Relaxed surfaces of MgTa2O6 (Pbcn)

Miller indices refer to the conventional cell with roughly a = 14.2 Å, b = 5.7 Å, c = 5.0 Å. A slab's termination, or an adsorbate's site, needn't be the most stable one. Unless it was free, the lattice is the bulk crystal's, which may come from another functional.

A (211) slab (12 Mg, 72 O and 24 Ta atoms), relaxed in r2SCAN:
108
Lattice="7.617 0 0 -0.9532 16.077 0 0 0 25.9638" pbc="T T F"
O 5.348 15.537 7.452
O 5.751 12.734 7.913
O 2.617 14.769 7.984
O 4.741 10.363 8.088
Ta 4.517 14.153 8.282
Mg 0.046 0.479 8.392
O 1.919 9.7 8.423
O 3.012 12.469 8.675
O 2.546 6.867 8.939
O 1.57 1.567 8.984
Ta 6.301 11.131 8.983
Ta 1.393 13.806 9.057
O 1.445 4.388 9.245
Ta 3.226 10.62 9.183
O -0.055 14.948 9.184
Mg 1.024 8.16 9.321
O 6.903 9.373 9.256
O 0.39 12.136 9.357
O -0.34 6.631 9.583
O 6.239 3.78 9.717
O 6.613 1.036 9.974
Ta 3.006 5.506 10.02
Mg 5.658 7.854 9.982
O 4.761 14.519 10.06
O 3.626 3.378 10.262
Ta 0.013 4.966 10.297
O 4.002 9.109 10.379
O 5.295 11.528 10.48
Ta 2.181 2.006 10.59
Ta 5.373 2.26 10.56
O 4.667 6.181 10.598
O 3.915 0.929 10.681
O 1.914 13.896 10.854
Mg 6.489 15.287 10.96
O 2.458 11.124 11.087
O 1.783 5.762 11.403
O 1.428 8.67 11.381
O 0.804 3.103 11.5
Mg 3.508 15.052 11.578
O 1.44 0.441 11.684
Ta 1.064 12.278 11.801
O -0.66 13.339 11.777
O 6.269 8.058 11.886
Ta 3.252 9.244 12.11
O -0.208 10.831 12.1
O 6.9 5.092 12.179
O 5.693 2.62 12.366
Ta 5.535 12.1 12.429
O 5.174 15.87 12.469
Mg 5.305 6.362 12.572
O 4.164 13.268 12.617
Ta 0.029 8.895 12.702
O 3.632 7.64 12.856
O 4.611 10.407 12.906
O 3.006 2.118 13.058
O 3.986 4.884 13.108
Ta -0.029 3.629 13.262
O 2.5 15.333 13.346
Mg 2.312 6.163 13.392
Ta 2.082 0.425 13.535
O 1.489 12.731 13.495
O 1.924 9.905 13.597
O 0.717 7.433 13.784
O 0.208 1.694 13.863
Ta 4.365 3.28 13.853
O 1.348 4.467 14.078
Ta 6.553 0.246 14.163
O -0.294 15.263 14.187
O 6.177 12.084 14.28
Mg 3.156 13.549 14.385
O 6.813 9.421 14.464
O 6.189 3.854 14.582
O 5.834 6.762 14.561
O 5.159 1.4 14.876
Mg 0.175 13.315 15.003
O 4.75 14.706 15.109
O 3.702 11.595 15.283
O 2.95 6.343 15.365
Ta 2.244 10.264 15.404
Ta 5.436 10.518 15.374
O 2.322 0.996 15.483
O 3.615 3.415 15.585
Ta -0.013 7.559 15.666
O 3.992 9.147 15.702
Ta 4.611 7.019 15.944
O 1.903 14.083 15.904
Mg 1.959 4.67 15.982
O 1.004 11.489 15.99
O 1.378 8.745 16.247
O 0.34 5.893 16.381
O 7.227 0.388 16.607
Mg 6.593 4.365 16.643
O 0.714 3.152 16.708
O 6.172 8.137 16.719
Ta 4.391 1.904 16.781
O 6.719 13.654 16.78
Ta 5.271 14.795 16.907
Ta 1.316 1.394 16.981
O 5.071 5.657 17.025
O 6.047 10.957 16.98
O 4.605 0.055 17.289
O 5.698 2.825 17.54
Mg -0.046 12.046 17.572
Ta 2.147 14.449 17.682
O 2.876 2.162 17.875
O 4.047 13.833 17.98
O 0.913 15.867 18.051
O 1.316 13.064 18.512

A (211) slab with OH added as an adsorbate (1 H, 12 Mg, 73 O and 24 Ta atoms, net moment 1 μB), relaxed in r2SCAN with the first 54 atoms held:
110
Lattice="7.617 0 0 -0.9532 16.077 0 0 0 25.9638" pbc="T T F"
O 5.348 15.537 6.202
O 5.751 12.734 6.663
O 2.617 14.769 6.734
O 4.741 10.363 6.838
Ta 4.517 14.153 7.032
Mg 0.046 0.479 7.142
O 1.919 9.7 7.173
O 3.012 12.469 7.425
O 1.57 1.567 7.734
O 2.546 6.867 7.689
Ta 6.301 11.131 7.733
Ta 1.393 13.806 7.807
Ta 3.226 10.62 7.933
O -0.055 14.948 7.934
O 1.445 4.388 7.995
O 6.903 9.373 8.006
Mg 1.024 8.16 8.071
O 0.39 12.136 8.107
O -0.34 6.631 8.333
O 6.239 3.78 8.467
O 6.613 1.036 8.724
Mg 5.658 7.854 8.732
Ta 3.006 5.506 8.77
O 4.761 14.519 8.81
O 3.626 3.378 9.012
Ta 0.013 4.966 9.047
O 4.002 9.109 9.129
O 5.295 11.528 9.23
Ta 2.181 2.006 9.34
Ta 5.373 2.26 9.31
O 4.667 6.181 9.348
O 3.915 0.929 9.431
O 1.914 13.896 9.604
Mg 6.489 15.287 9.71
O 2.458 11.124 9.837
O 1.428 8.67 10.131
O 1.783 5.762 10.153
O 0.804 3.103 10.25
Mg 3.508 15.052 10.328
O 1.44 0.441 10.434
O -0.66 13.339 10.527
O 6.269 8.058 10.636
Ta 1.064 12.278 10.551
O 6.9 5.092 10.929
Ta 3.252 9.244 10.86
O -0.208 10.831 10.85
O 5.693 2.62 11.116
Ta 5.535 12.1 11.179
O 5.174 15.87 11.219
Mg 5.305 6.362 11.322
O 4.164 13.268 11.367
Ta 0.029 8.895 11.452
O 3.632 7.64 11.606
O 4.611 10.407 11.656
O 2.994 2.147 11.783
O 3.994 4.899 11.869
Ta -0.029 3.581 12.018
Mg 2.311 6.096 12.097
O 2.487 15.348 12.078
O 1.501 12.717 12.242
Ta 2.055 0.436 12.276
O 1.913 9.894 12.359
O 0.218 1.701 12.621
Ta 4.359 3.263 12.597
O 0.735 7.425 12.551
O 1.347 4.46 12.819
O -0.277 15.256 12.878
Ta 6.497 0.168 12.982
O 6.197 12.086 13.025
Mg 3.178 13.68 13.151
O 6.187 3.892 13.327
O 5.826 6.828 13.263
O 6.791 9.377 13.262
O 5.127 1.447 13.601
Mg 0.129 13.409 13.71
O 4.749 14.773 13.899
Ta 5.448 10.594 14.083
O 3.683 11.567 14.059
O 2.364 1 14.218
O 3.008 6.262 14.195
Ta 2.218 10.283 14.162
O 3.625 3.442 14.335
Ta 0.018 7.523 14.414
O 4.039 9.114 14.397
Ta 4.577 7.173 14.561
O 1.832 14.085 14.605
Mg 1.958 4.572 14.717
O 0.967 11.45 14.747
O 1.401 8.702 14.997
O 0.364 5.855 15.074
O 7.246 0.42 15.157
Mg 6.634 4.277 15.327
O 0.706 3.151 15.445
O 6.654 13.611 15.409
Ta 4.368 1.872 15.516
O 6.163 7.911 15.586
Ta 1.276 1.366 15.667
O 6.054 10.871 15.722
O 5.125 5.786 15.817
O 4.58 0.026 16.049
Ta 5.333 14.811 15.964
O 5.654 2.855 16.262
Mg -0.115 12.094 16.303
Ta 2.125 14.44 16.374
O 2.857 2.166 16.582
O 3.93 13.689 16.573
O 0.889 15.894 16.783
O 1.236 13.108 17.235
O 6.044 15.231 17.665
H -0.617 15.402 17.738

A (211) slab with OH added as an adsorbate (1 H, 12 Mg, 73 O and 24 Ta atoms, net moment 1 μB), relaxed in r2SCAN with the first 54 atoms held:
110
Lattice="7.617 0 0 -0.9532 16.077 0 0 0 25.9638" pbc="T T F"
O 5.348 15.537 6.202
O 5.751 12.734 6.663
O 2.617 14.769 6.734
O 4.741 10.363 6.838
Ta 4.517 14.153 7.032
Mg 0.046 0.479 7.142
O 1.919 9.7 7.173
O 3.012 12.469 7.425
O 1.57 1.567 7.734
O 2.546 6.867 7.689
Ta 6.301 11.131 7.733
Ta 1.393 13.806 7.807
Ta 3.226 10.62 7.933
O -0.055 14.948 7.934
O 1.445 4.388 7.995
O 6.903 9.373 8.006
Mg 1.024 8.16 8.071
O 0.39 12.136 8.107
O -0.34 6.631 8.333
O 6.239 3.78 8.467
O 6.613 1.036 8.724
Mg 5.658 7.854 8.732
Ta 3.006 5.506 8.77
O 4.761 14.519 8.81
O 3.626 3.378 9.012
Ta 0.013 4.966 9.047
O 4.002 9.109 9.129
O 5.295 11.528 9.23
Ta 2.181 2.006 9.34
Ta 5.373 2.26 9.31
O 4.667 6.181 9.348
O 3.915 0.929 9.431
O 1.914 13.896 9.604
Mg 6.489 15.287 9.71
O 2.458 11.124 9.837
O 1.428 8.67 10.131
O 1.783 5.762 10.153
O 0.804 3.103 10.25
Mg 3.508 15.052 10.328
O 1.44 0.441 10.434
O -0.66 13.339 10.527
O 6.269 8.058 10.636
Ta 1.064 12.278 10.551
O 6.9 5.092 10.929
Ta 3.252 9.244 10.86
O -0.208 10.831 10.85
O 5.693 2.62 11.116
Ta 5.535 12.1 11.179
O 5.174 15.87 11.219
Mg 5.305 6.362 11.322
O 4.164 13.268 11.367
Ta 0.029 8.895 11.452
O 3.632 7.64 11.606
O 4.611 10.407 11.656
O 2.976 2.157 11.788
O 3.988 4.907 11.861
Ta -0.04 3.587 12.007
Mg 2.305 6.089 12.107
O 2.505 15.365 12.108
O 1.513 12.719 12.238
Ta 2.043 0.426 12.325
O 1.915 9.887 12.362
O 0.199 1.696 12.552
Ta 4.337 3.263 12.579
O 0.728 7.42 12.554
O 1.33 4.454 12.836
O -0.267 15.217 12.81
Ta 6.486 0.241 12.957
O 6.191 12.103 13.041
Mg 3.206 13.679 13.134
O 6.176 3.866 13.333
O 5.818 6.821 13.268
O 6.788 9.378 13.263
O 5.068 1.436 13.562
Mg 0.189 13.427 13.73
O 4.791 14.761 13.957
Ta 5.457 10.6 14.091
O 3.684 11.556 14.072
O 2.995 6.249 14.217
Ta 2.214 10.273 14.164
O 2.263 0.995 14.301
O 3.576 3.451 14.316
Ta 0.006 7.502 14.418
O 4.04 9.11 14.411
Ta 4.566 7.165 14.567
O 1.952 14.024 14.634
Mg 1.906 4.527 14.743
O 0.959 11.455 14.718
O 7.318 0.438 14.829
O 1.388 8.695 14.996
O 0.334 5.825 15.08
Mg 6.604 4.219 15.336
Ta 4.233 1.882 15.484
O 6.776 13.735 15.545
O 0.665 3.079 15.562
O 6.157 7.906 15.586
O 6.07 10.929 15.721
O 5.106 5.767 15.819
Ta 5.421 14.98 15.841
Ta 1.175 1.269 15.87
O 4.624 0.072 15.972
O 5.572 2.802 16.241
Mg -0.054 12.102 16.315
Ta 2.266 14.368 16.406
O 2.798 2.14 16.648
O 4.171 13.883 16.763
O 1.07 15.777 16.762
O 7.186 0.29 17.219
O 1.417 12.975 17.221
H 6.498 0.935 17.443

A (211) slab with OH added as an adsorbate (1 H, 12 Mg, 73 O and 24 Ta atoms, net moment 1 μB), relaxed in r2SCAN with the first 54 atoms held:
110
Lattice="7.617 0 0 -0.9532 16.077 0 0 0 25.9638" pbc="T T F"
O 5.348 15.537 6.202
O 5.751 12.734 6.663
O 2.617 14.769 6.734
O 4.741 10.363 6.838
Ta 4.517 14.153 7.032
Mg 0.046 0.479 7.142
O 1.919 9.7 7.173
O 3.012 12.469 7.425
O 1.57 1.567 7.734
O 2.546 6.867 7.689
Ta 6.301 11.131 7.733
Ta 1.393 13.806 7.807
Ta 3.226 10.62 7.933
O -0.055 14.948 7.934
O 1.445 4.388 7.995
O 6.903 9.373 8.006
Mg 1.024 8.16 8.071
O 0.39 12.136 8.107
O -0.34 6.631 8.333
O 6.239 3.78 8.467
O 6.613 1.036 8.724
Mg 5.658 7.854 8.732
Ta 3.006 5.506 8.77
O 4.761 14.519 8.81
O 3.626 3.378 9.012
Ta 0.013 4.966 9.047
O 4.002 9.109 9.129
O 5.295 11.528 9.23
Ta 2.181 2.006 9.34
Ta 5.373 2.26 9.31
O 4.667 6.181 9.348
O 3.915 0.929 9.431
O 1.914 13.896 9.604
Mg 6.489 15.287 9.71
O 2.458 11.124 9.837
O 1.428 8.67 10.131
O 1.783 5.762 10.153
O 0.804 3.103 10.25
Mg 3.508 15.052 10.328
O 1.44 0.441 10.434
O -0.66 13.339 10.527
O 6.269 8.058 10.636
Ta 1.064 12.278 10.551
O 6.9 5.092 10.929
Ta 3.252 9.244 10.86
O -0.208 10.831 10.85
O 5.693 2.62 11.116
Ta 5.535 12.1 11.179
O 5.174 15.87 11.219
Mg 5.305 6.362 11.322
O 4.164 13.268 11.367
Ta 0.029 8.895 11.452
O 3.632 7.64 11.606
O 4.611 10.407 11.656
O 2.992 2.153 11.777
O 3.991 4.905 11.855
Ta -0.029 3.605 11.994
Mg 2.313 6.105 12.094
O 2.502 15.344 12.102
O 1.491 12.703 12.248
Ta 2.099 0.454 12.406
O 1.913 9.885 12.36
O 0.731 7.422 12.549
O 0.206 1.699 12.592
Ta 4.349 3.267 12.574
O 1.343 4.478 12.797
Ta 6.566 0.255 12.924
O -0.288 15.237 12.878
O 6.191 12.09 13.037
Mg 3.128 13.635 13.09
O 6.18 3.872 13.31
O 5.822 6.816 13.262
O 6.787 9.371 13.258
O 5.121 1.397 13.563
Mg 0.177 13.396 13.738
O 4.741 14.655 13.827
Ta 5.448 10.583 14.08
O 3.678 11.55 14.065
O 3.001 6.248 14.196
Ta 2.215 10.26 14.163
O 2.328 0.989 14.271
O 3.595 3.434 14.302
Ta 0.009 7.503 14.413
O 4.037 9.099 14.397
Ta 4.571 7.155 14.563
O 1.916 14.003 14.63
Mg 1.932 4.54 14.695
O 0.951 11.428 14.723
O 1.395 8.684 14.999
O 7.228 0.33 15.103
O 0.345 5.833 15.067
Mg 6.607 4.225 15.292
O 0.688 3.123 15.379
Ta 4.226 1.82 15.458
O 6.718 13.615 15.498
O 6.156 7.897 15.584
Ta 5.282 14.792 15.608
O 6.051 10.87 15.72
O 5.115 5.758 15.809
O 4.617 0.015 15.995
Ta 1.12 1.396 16.044
O 5.558 2.802 16.172
Mg -0.079 12.036 16.322
Ta 2.183 14.355 16.411
O 2.821 2.155 16.649
O 4.089 13.795 16.705
O 0.979 15.761 16.74
O 1.345 12.959 17.231
H 6.796 1.998 17.484
O -0.008 1.473 17.573

A (211) slab with OH added as an adsorbate (1 H, 12 Mg, 73 O and 24 Ta atoms, net moment 1 μB), relaxed in r2SCAN with the first 54 atoms held:
110
Lattice="7.617 0 0 -0.9532 16.077 0 0 0 25.9638" pbc="T T F"
O 5.348 15.537 6.202
O 5.751 12.734 6.663
O 2.617 14.769 6.734
O 4.741 10.363 6.838
Ta 4.517 14.153 7.032
Mg 0.046 0.479 7.142
O 1.919 9.7 7.173
O 3.012 12.469 7.425
O 1.57 1.567 7.734
O 2.546 6.867 7.689
Ta 6.301 11.131 7.733
Ta 1.393 13.806 7.807
Ta 3.226 10.62 7.933
O -0.055 14.948 7.934
O 1.445 4.388 7.995
O 6.903 9.373 8.006
Mg 1.024 8.16 8.071
O 0.39 12.136 8.107
O -0.34 6.631 8.333
O 6.239 3.78 8.467
O 6.613 1.036 8.724
Mg 5.658 7.854 8.732
Ta 3.006 5.506 8.77
O 4.761 14.519 8.81
O 3.626 3.378 9.012
Ta 0.013 4.966 9.047
O 4.002 9.109 9.129
O 5.295 11.528 9.23
Ta 2.181 2.006 9.34
Ta 5.373 2.26 9.31
O 4.667 6.181 9.348
O 3.915 0.929 9.431
O 1.914 13.896 9.604
Mg 6.489 15.287 9.71
O 2.458 11.124 9.837
O 1.428 8.67 10.131
O 1.783 5.762 10.153
O 0.804 3.103 10.25
Mg 3.508 15.052 10.328
O 1.44 0.441 10.434
O -0.66 13.339 10.527
O 6.269 8.058 10.636
Ta 1.064 12.278 10.551
O 6.9 5.092 10.929
Ta 3.252 9.244 10.86
O -0.208 10.831 10.85
O 5.693 2.62 11.116
Ta 5.535 12.1 11.179
O 5.174 15.87 11.219
Mg 5.305 6.362 11.322
O 4.164 13.268 11.367
Ta 0.029 8.895 11.452
O 3.632 7.64 11.606
O 4.611 10.407 11.656
O 3.006 2.12 11.81
O 3.986 4.879 11.86
Ta -0.032 3.614 12
Mg 2.304 6.139 12.108
O 2.519 15.353 12.1
O 1.508 12.804 12.202
Ta 2.086 0.42 12.28
O 1.968 9.828 12.402
O 0.678 7.361 12.505
O 0.202 1.686 12.619
Ta 4.365 3.273 12.603
O 1.361 4.435 12.808
Ta 6.551 0.226 12.921
O -0.287 15.259 12.93
O 6.15 12.126 13.022
Mg 3.159 13.537 13.136
O 6.742 9.343 13.234
O 6.189 3.858 13.333
O 5.782 6.788 13.251
O 5.164 1.391 13.633
Mg 0.161 13.341 13.726
O 4.774 14.677 13.867
Ta 5.444 10.579 14.071
O 3.677 11.592 14.053
O 2.344 0.976 14.233
O 2.98 6.234 14.171
O 3.632 3.408 14.343
Ta 2.177 10.329 14.33
Ta -0.033 7.464 14.367
O 4.071 9.102 14.381
O 0.807 11.529 14.357
Ta 4.537 7.173 14.548
O 1.903 14.077 14.65
Mg 1.949 4.572 14.719
O 1.309 8.634 14.889
O 0.353 5.798 15.054
O 7.243 0.347 15.341
Mg 6.626 4.304 15.354
Ta 4.401 1.872 15.54
O 0.701 3.108 15.46
O 6.134 7.844 15.589
O 6.744 13.572 15.556
Ta 1.321 1.352 15.726
O 6.132 10.854 15.684
Ta 5.323 14.722 15.665
O 5.098 5.772 15.797
O 4.636 0.039 16.075
O 5.675 2.854 16.291
O 2.136 10.593 16.348
Mg 0.238 11.804 16.26
Ta 2.165 14.462 16.421
O 2.88 2.155 16.611
O 4.051 13.781 16.696
H 2.753 11.169 16.811
O 0.916 15.874 16.817
O 1.335 13.102 17.263

A (211) slab (12 Mg, 72 O and 24 Ta atoms), relaxed in HSE06+D4 with the first 54 atoms held:
108
Lattice="7.617 0 0 -0.9532 16.077 0 0 0 25.9638" pbc="T T F"
O 5.348 15.537 6.202
O 5.751 12.734 6.663
O 2.617 14.769 6.734
O 4.741 10.363 6.838
Ta 4.517 14.153 7.032
Mg 0.046 0.479 7.142
O 1.919 9.7 7.173
O 3.012 12.469 7.425
O 1.57 1.567 7.734
O 2.546 6.867 7.689
Ta 6.301 11.131 7.733
Ta 1.393 13.806 7.807
Ta 3.226 10.62 7.933
O -0.055 14.948 7.934
O 1.445 4.388 7.995
O 6.903 9.373 8.006
Mg 1.024 8.16 8.071
O 0.39 12.136 8.107
O -0.34 6.631 8.333
O 6.239 3.78 8.467
O 6.613 1.036 8.724
Mg 5.658 7.854 8.732
Ta 3.006 5.506 8.77
O 4.761 14.519 8.81
O 3.626 3.378 9.012
Ta 0.013 4.966 9.047
O 4.002 9.109 9.129
O 5.295 11.528 9.23
Ta 2.181 2.006 9.34
Ta 5.373 2.26 9.31
O 4.667 6.181 9.348
O 3.915 0.929 9.431
O 1.914 13.896 9.604
Mg 6.489 15.287 9.71
O 2.458 11.124 9.837
O 1.428 8.67 10.131
O 1.783 5.762 10.153
O 0.804 3.103 10.25
Mg 3.508 15.052 10.328
O 1.44 0.441 10.434
O -0.66 13.339 10.527
O 6.269 8.058 10.636
Ta 1.064 12.278 10.551
O 6.9 5.092 10.929
Ta 3.252 9.244 10.86
O -0.208 10.831 10.85
O 5.693 2.62 11.116
Ta 5.535 12.1 11.179
O 5.174 15.87 11.219
Mg 5.305 6.362 11.322
O 4.164 13.268 11.367
Ta 0.029 8.895 11.452
O 3.632 7.64 11.606
O 4.611 10.407 11.656
O 3.01 2.118 11.792
O 3.988 4.881 11.848
Ta -0.031 3.631 12.002
Mg 2.312 6.165 12.131
O 2.494 15.34 12.08
O 1.488 12.734 12.235
Ta 2.085 0.43 12.271
O 1.925 9.902 12.336
O 0.715 7.437 12.527
O 0.211 1.699 12.599
Ta 4.367 3.281 12.585
O 1.343 4.468 12.81
Ta 6.56 0.256 12.9
O -0.293 15.278 12.918
O 6.177 12.08 13.017
Mg 3.154 13.558 13.114
O 6.808 9.416 13.2
O 6.186 3.853 13.312
O 5.838 6.767 13.3
O 5.162 1.407 13.607
Mg 0.174 13.331 13.724
O 4.753 14.72 13.835
O 3.703 11.582 14.017
O 2.956 6.336 14.099
Ta 2.246 10.256 14.141
Ta 5.429 10.518 14.1
O 2.324 1.002 14.209
O 3.617 3.409 14.312
Ta -0.022 7.556 14.397
O 3.991 9.145 14.434
O 1.901 14.089 14.622
Mg 1.957 4.671 14.702
Ta 4.611 7.015 14.675
O 1.019 11.482 14.72
O 1.37 8.743 14.968
O 0.339 5.893 15.101
O 7.231 0.388 15.322
O 0.715 3.149 15.429
Mg 6.592 4.366 15.362
O 6.166 8.126 15.449
Ta 4.394 1.907 15.497
O 6.71 13.659 15.492
Ta 5.272 14.803 15.625
Ta 1.319 1.399 15.699
O 5.073 5.657 15.746
O 6.051 10.959 15.694
O 4.609 0.058 16.002
O 5.696 2.825 16.252
Mg -0.048 12.055 16.277
Ta 2.147 14.456 16.394
O 2.876 2.158 16.586
O 4.043 13.844 16.687
O 0.917 15.872 16.759
O 1.309 13.079 17.217

A (211) slab with OH added as an adsorbate (1 H, 12 Mg, 73 O and 24 Ta atoms, net moment 1 μB), relaxed in HSE06+D4 with the first 54 atoms held:
110
Lattice="7.617 0 0 -0.9532 16.077 0 0 0 25.9638" pbc="T T F"
O 5.348 15.537 6.202
O 5.751 12.734 6.663
O 2.617 14.769 6.734
O 4.741 10.363 6.838
Ta 4.517 14.153 7.032
Mg 0.046 0.479 7.142
O 1.919 9.7 7.173
O 3.012 12.469 7.425
O 1.57 1.567 7.734
O 2.546 6.867 7.689
Ta 6.301 11.131 7.733
Ta 1.393 13.806 7.807
Ta 3.226 10.62 7.933
O -0.055 14.948 7.934
O 1.445 4.388 7.995
O 6.903 9.373 8.006
Mg 1.024 8.16 8.071
O 0.39 12.136 8.107
O -0.34 6.631 8.333
O 6.239 3.78 8.467
O 6.613 1.036 8.724
Mg 5.658 7.854 8.732
Ta 3.006 5.506 8.77
O 4.761 14.519 8.81
O 3.626 3.378 9.012
Ta 0.013 4.966 9.047
O 4.002 9.109 9.129
O 5.295 11.528 9.23
Ta 2.181 2.006 9.34
Ta 5.373 2.26 9.31
O 4.667 6.181 9.348
O 3.915 0.929 9.431
O 1.914 13.896 9.604
Mg 6.489 15.287 9.71
O 2.458 11.124 9.837
O 1.428 8.67 10.131
O 1.783 5.762 10.153
O 0.804 3.103 10.25
Mg 3.508 15.052 10.328
O 1.44 0.441 10.434
O -0.66 13.339 10.527
O 6.269 8.058 10.636
Ta 1.064 12.278 10.551
O 6.9 5.092 10.929
Ta 3.252 9.244 10.86
O -0.208 10.831 10.85
O 5.693 2.62 11.116
Ta 5.535 12.1 11.179
O 5.174 15.87 11.219
Mg 5.305 6.362 11.322
O 4.164 13.268 11.367
Ta 0.029 8.895 11.452
O 3.632 7.64 11.606
O 4.611 10.407 11.656
O 2.996 2.15 11.765
O 3.995 4.897 11.861
Ta -0.03 3.586 12.007
Mg 2.31 6.1 12.087
O 2.483 15.358 12.062
O 1.498 12.721 12.231
Ta 2.058 0.444 12.262
O 1.914 9.892 12.346
O 0.733 7.43 12.543
O 0.223 1.707 12.606
Ta 4.36 3.265 12.58
O 1.342 4.465 12.802
O -0.276 15.273 12.857
Ta 6.505 0.182 12.967
O 6.196 12.082 13.012
Mg 3.175 13.705 13.125
O 6.79 9.374 13.247
O 6.184 3.89 13.307
O 5.828 6.828 13.253
O 5.127 1.455 13.579
Mg 0.126 13.434 13.677
O 4.752 14.789 13.872
Ta 2.218 10.276 14.148
Ta 5.445 10.594 14.063
O 3.685 11.546 14.051
O 2.368 1.008 14.193
O 3.028 6.253 14.192
O 3.624 3.435 14.31
Ta 0.009 7.524 14.399
O 4.039 9.107 14.373
Ta 4.582 7.182 14.541
O 1.831 14.091 14.57
Mg 1.96 4.576 14.689
O 0.979 11.44 14.731
O 0.36 5.854 15.045
O 1.398 8.699 14.972
O 7.251 0.424 15.12
Mg 6.646 4.264 15.292
O 0.712 3.148 15.413
O 6.654 13.624 15.371
Ta 4.367 1.873 15.483
Ta 1.281 1.369 15.637
O 6.156 7.9 15.556
O 6.056 10.884 15.69
O 5.113 5.771 15.808
Ta 5.334 14.819 15.92
O 4.582 0.028 16.008
O 5.652 2.852 16.218
Mg -0.113 12.109 16.257
Ta 2.13 14.445 16.331
O 2.856 2.161 16.545
O 3.933 13.698 16.518
O 0.896 15.896 16.733
O 1.24 13.12 17.188
O 6.038 15.244 17.618
H -0.625 15.404 17.698
